Relaxed structures: Si0.53125Ge0.46875/Si0.03125Ge0.84375Sn0.125 on Ge(001)

Each layer is strained to the substrate's lattice, and an alloy is one quasirandom cell.

A superlattice of the two layers (Ge63Si28Sn5), relaxed in r2SCAN:
96
Lattice="7.9903 0 0 0 7.9903 0 0 0 33.8143" pbc="T T T"
Ge 0.018 0.098 0.733
Ge 0.021 3.893 0.722
Si 3.977 4 0.651
Si 3.981 7.981 0.673
Si 2.044 3.977 2.037
Si 2.038 0.015 2.05
Ge 5.953 0.019 2.083
Ge 5.945 3.973 2.064
Si 1.984 5.986 3.345
Si 2.06 2.001 3.378
Si 6.008 5.985 3.412
Si 5.937 2.003 3.453
Ge 0.021 2.026 4.716
Si 0.018 5.965 4.704
Ge 3.978 5.991 4.745
Si 3.977 1.999 4.782
Si 3.962 0.022 6.101
Si 0.032 4.027 6.084
Si 3.963 3.974 6.1
Ge 0.032 7.957 6.086
Si 1.999 4 7.428
Ge 5.99 4 7.43
Si 2.024 7.988 7.452
Ge 5.962 7.988 7.456
Ge 1.976 2.005 8.802
Ge 2.038 5.988 8.807
Ge 6.01 2.006 8.866
Ge 5.949 5.988 8.871
Si 0.018 2.001 10.204
Ge 0.018 5.993 10.202
Ge 3.972 2.007 10.258
Si 3.972 5.987 10.256
Ge 0.035 0.03 11.584
Ge 0.034 3.969 11.59
Si 3.958 4.029 11.605
Si 3.958 7.961 11.589
Ge 5.965 7.987 12.945
Si 2.018 4.001 12.975
Ge 5.967 4.003 12.959
Si 2.021 7.989 12.967
Si 2.028 1.997 14.28
Si 5.961 1.993 14.299
Si 1.975 5.998 14.297
Si 6.013 6.001 14.322
Si 3.997 1.995 15.614
Ge 7.986 1.994 15.628
Si 0 6.001 15.644
Ge 3.993 6.001 15.658
Ge 3.993 0.061 17.034
Ge 4.007 3.942 17.012
Ge 7.977 4.021 17.027
Ge 7.986 7.968 17.049
Ge 2.007 3.967 18.406
Ge 2.005 0.031 18.461
Ge 5.978 0.022 18.476
Ge 5.98 3.982 18.471
Ge 2.087 5.967 19.773
Ge 1.972 2.03 19.902
Ge 6.012 2.004 19.943
Ge 5.899 5.996 19.864
Ge 3.971 2.021 21.316
Sn 0.044 5.979 21.325
Ge 3.945 5.973 21.324
Ge 0.019 2.029 21.404
Ge 3.893 0.012 22.7
Ge 0.125 0.067 22.834
Ge 3.968 3.985 22.792
Ge 0.015 3.95 22.924
Ge 5.947 4.031 24.244
Sn 5.962 7.93 24.226
Ge 2.052 0.032 24.313
Ge 2.033 3.969 24.325
Ge 2.107 5.995 25.715
Ge 2.023 2 25.81
Ge 5.864 5.896 25.787
Sn 6 2.068 25.895
Si 3.968 5.969 27.237
Ge 3.896 2.01 27.342
Sn 0.009 5.973 27.254
Ge 0.124 2.014 27.371
Ge 3.949 4.025 28.699
Ge 3.975 7.952 28.661
Ge 0.02 0.058 28.813
Ge 0.044 3.936 28.853
Ge 5.944 0.026 30.146
Ge 2.049 3.993 30.233
Ge 5.943 3.965 30.152
Ge 2.048 7.986 30.181
Ge 5.894 5.993 31.53
Ge 2.045 1.981 31.637
Ge 5.945 1.993 31.631
Ge 2.095 6.003 31.59
Ge 0.003 1.99 33.016
Ge 3.993 1.988 33.123
Ge 4.006 5.998 33.085
Sn 7.977 5.995 33.05
